Relaxed surfaces of Ir2GeTe (Pmc21)

Miller indices refer to the conventional cell with roughly a = 3.7 Å, b = 6.3 Å, c = 5.7 Å. A slab's termination, or an adsorbate's site, needn't be the most stable one. Unless it was free, the lattice is the bulk crystal's, which may come from another functional.

A (110) slab (8 Ge, 16 Ir and 8 Te atoms), relaxed in r2SCAN+rVV10:
32
Lattice="5.7154 0 0 0 7.4506 0 0 0 26.6565" pbc="T T F"
Te 3.921 1.876 7.125
Ge 4.502 5.495 7.454
Ir 2.815 7.188 8.32
Ir 5.632 0.246 8.462
Ir 5.702 3.373 8.459
Ir 2.904 3.839 8.62
Ge 1.684 1.779 9.411
Te 1.089 5.527 9.4
Ge 4.464 3.386 10.493
Te 4.064 7.307 10.554
Ir 3.058 5.057 11.465
Ir 0.057 1.554 11.622
Ir 2.905 1.869 11.801
Ir 0.199 5.87 11.885
Te 1.176 3.599 12.782
Ge 1.714 7.418 12.876
Ge 4.572 1.471 13.781
Te 4.034 5.291 13.874
Ir 3.057 3.02 14.772
Ir 0.047 7.02 14.856
Ir 2.915 7.335 15.034
Ir 0.2 3.833 15.192
Te 1.206 1.583 16.103
Ge 1.606 5.504 16.163
Ge 4.542 7.111 17.246
Te 3.947 3.363 17.256
Ir 0.046 5.051 18.036
Ir 2.774 1.193 18.194
Ir 2.845 5.517 18.198
Ir 5.673 1.702 18.336
Ge 1.645 3.394 19.203
Te 1.063 7.014 19.532

A (021) slab (16 Ge, 32 Ir and 16 Te atoms), relaxed in r2SCAN+rVV10 with the first 28 atoms held:
64
Lattice="7.7279 0 0 0 13.0861 0 0 0 25.4492" pbc="T T F"
Te 1.932 1.439 10.811
Te 5.796 1.439 10.811
Ir 1.932 6.647 10.935
Ir 5.796 6.647 10.935
Te 1.932 11.069 11.143
Te 5.796 11.069 11.143
Ge 0 8.423 11.216
Ge 3.864 8.423 11.216
Ge 0 5.102 11.305
Ge 3.864 5.102 11.305
Ir 0 12.927 11.665
Ir 3.864 12.927 11.665
Ir 0 2.86 12.117
Ir 3.864 2.86 12.117
Ir 1.932 8.921 12.725
Ir 5.796 8.921 12.725
Te 1.932 6.432 13.593
Te 5.796 6.432 13.593
Ir 1.932 11.639 13.717
Ir 5.796 11.639 13.717
Te 1.932 2.975 13.926
Te 5.796 2.975 13.926
Ge 0 0.329 13.998
Ge 3.864 0.329 13.998
Ge 0 10.094 14.087
Ge 3.864 10.094 14.087
Ir 0 4.833 14.447
Ir 3.864 4.833 14.447
Te 5.796 9.498 7.811
Ir 5.796 12.092 7.835
Te 1.932 9.656 7.914
Ge 0.212 13.001 8.18
Ge 3.652 13.001 8.18
Ir 1.932 1.624 8.305
Ir 5.796 1.613 8.311
Te 1.932 6.232 8.282
Te 5.796 6.202 8.325
Ge 3.899 3.131 8.509
Ge 7.693 3.131 8.509
Ir 0.01 7.994 8.882
Ir 3.854 7.994 8.882
Ir 0.038 10.861 9.459
Ir 3.826 10.861 9.459
Ir 1.932 4.011 9.851
Ir 5.796 3.992 9.905
Ir 0.026 7.771 14.93
Ir 3.838 7.771 14.93
Ir 5.796 0.929 15.274
Ir 1.932 0.824 15.388
Ir 5.796 3.485 16.442
Te 1.932 11.421 16.409
Ir 1.932 3.389 16.45
Ir 4.349 9.979 16.513
Ir 7.243 9.979 16.513
Te 5.796 7.802 16.767
Te 1.932 7.995 16.824
Ir 4.215 12.696 16.825
Ir 7.376 12.696 16.825
Ge 3.943 4.999 16.933
Ge 7.649 4.999 16.933
Ge 3.865 1.988 17.067
Ge 7.726 1.988 17.067
Ir 1.932 5.729 17.881
Te 5.796 11.329 18.334

A (100) slab (6 Ge, 12 Ir and 6 Te atoms), relaxed in r2SCAN+rVV10 with the first 8 atoms held:
24
Lattice="5.7154 0 0 0 6.3704 0 0 0 23.9798" pbc="T T F"
Te 3.956 0.987 11.024
Ir 5.707 2.957 11.024
Ir 2.849 3.413 11.024
Te 1.098 5.384 11.024
Ir 0.117 0.538 12.956
Ge 1.68 2.338 12.956
Ge 4.537 4.032 12.956
Ir 2.975 5.833 12.956
Te 3.923 1.191 6.96
Te 1.066 5.179 6.96
Ir 5.703 2.958 7.647
Ir 2.846 3.413 7.647
Ir 5.598 0.255 8.98
Ir 2.741 6.115 8.98
Ge 1.642 2.065 9.192
Ge 4.499 4.306 9.192
Te 3.979 1.01 14.879
Ir 5.693 3.02 14.887
Ir 2.835 3.35 14.887
Te 1.121 5.361 14.879
Ir 5.565 0.192 16.712
Ge 1.616 1.983 16.74
Ge 4.474 4.387 16.74
Ir 2.707 6.178 16.712
